Relaxed crystal structures

SmAsS (Pnma), relaxed in r2SCAN:
{"group": "Pnma", "cell": {"a": 17.33, "b": 3.874, "c": 3.922}, "sites": [["Sm", "4c", 0.1455, 0.25, 0.266], ["As", "4c", 0.0016, 0.25, 0.7885], ["S", "4c", 0.3132, 0.25, 0.2635]]}

SmS (Fm-3m), relaxed in r2SCAN:
{"group": "Fm-3m", "cell": {"a": 5.663}, "sites": [["Sm", "4a", 0, 0, 0], ["S", "4b", 0.5, 0.5, 0.5]]}

Sm3S4 (I-43d), relaxed in r2SCAN:
{"group": "I-43d", "cell": {"a": 8.48}, "sites": [["Sm", "12a", 0.375, 0, 0.25], ["S", "16c", 0.0724, 0.0724, 0.0724]]}

SmS (Fm-3m), relaxed in PBEsol:
{"group": "Fm-3m", "cell": {"a": 5.59}, "sites": [["Sm", "4a", 0, 0, 0], ["S", "4b", 0.5, 0.5, 0.5]]}

Sm3YS4 (Pm-3m), relaxed in r2SCAN:
{"group": "Pm-3m", "cell": {"a": 5.634}, "sites": [["Y", "1a", 0, 0, 0], ["Sm", "3c", 0, 0.5, 0.5], ["S", "1b", 0.5, 0.5, 0.5], ["S", "3d", 0.5, 0, 0]]}

Sm4AsS3 (C2/m), relaxed in r2SCAN:
{"group": "C2/m", "cell": {"a": 13.442, "b": 4.062, "c": 7.031, "beta": 100.06}, "sites": [["S", "2a", 0, 0, 0], ["S", "4i", 0.2485, 0, 0.7516], ["As", "2d", 0, 0.5, 0.5], ["Sm", "4i", 0.1263, 0, 0.3739], ["Sm", "4i", 0.3755, 0, 0.1235]]}

Sm4SeS3 (C2/m), relaxed in r2SCAN:
{"group": "C2/m", "cell": {"a": 13.431, "b": 4.045, "c": 7.007, "beta": 100.03}, "sites": [["S", "2a", 0, 0, 0], ["S", "4i", 0.2463, 0, 0.7482], ["Se", "2d", 0, 0.5, 0.5], ["Sm", "4i", 0.1341, 0, 0.37], ["Sm", "4i", 0.3688, 0, 0.1147]]}

SmScS2 (R-3m), relaxed in r2SCAN:
{"group": "R-3m", "cell": {"a": 3.818, "c": 19.124}, "sites": [["Sm", "3a", 0, 0, 0], ["Sc", "3b", 0, 0, 0.5], ["S", "6c", 0, 0, 0.2413]]}

Sm16AsS15 (Im-3m), relaxed in r2SCAN:
{"group": "Im-3m", "cell": {"a": 11.371}, "sites": [["As", "2a", 0, 0, 0], ["S", "6b", 0, 0.5, 0.5], ["S", "24h", 0, 0.2505, 0.2505], ["Sm", "12e", 0.2515, 0, 0], ["Sm", "8c", 0.25, 0.25, 0.25], ["Sm", "12d", 0.25, 0, 0.5]]}

Sm16AsS15 (Pmmm), relaxed in r2SCAN:
{"group": "Pmmm", "cell": {"a": 15.995, "b": 11.369, "c": 4.035}, "sites": [["As", "1a", 0, 0, 0], ["S", "1b", 0.5, 0, 0], ["S", "1e", 0, 0.5, 0], ["S", "1f", 0.5, 0.5, 0], ["S", "2i", 0.2531, 0, 0], ["S", "2k", 0.2501, 0.5, 0], ["S", "4z", 0.126, 0.2507, 0.5], ["S", "4z", 0.3755, 0.2501, 0.5], ["Sm", "2m", 0, 0.2513, 0], ["Sm", "2o", 0.5, 0.2499, 0], ["Sm", "4y", 0.2511, 0.2504, 0], ["Sm", "2j", 0.1276, 0, 0.5], ["Sm", "2j", 0.377, 0, 0.5], ["Sm", "2l", 0.1252, 0.5, 0.5], ["Sm", "2l", 0.3747, 0.5, 0.5]]}

Sm16AsS15 (P4/mmm), relaxed in r2SCAN:
{"group": "P4/mmm", "cell": {"a": 11.356, "c": 5.692}, "sites": [["As", "1a", 0, 0, 0], ["S", "1c", 0.5, 0.5, 0], ["S", "2f", 0, 0.5, 0], ["S", "4j", 0.2504, 0.2504, 0], ["S", "4m", 0.2509, 0, 0.5], ["S", "4o", 0.25, 0.5, 0.5], ["Sm", "1b", 0, 0, 0.5], ["Sm", "1d", 0.5, 0.5, 0.5], ["Sm", "2e", 0, 0.5, 0.5], ["Sm", "4k", 0.2504, 0.2504, 0.5], ["Sm", "4l", 0.2516, 0, 0], ["Sm", "4n", 0.2503, 0.5, 0]]}
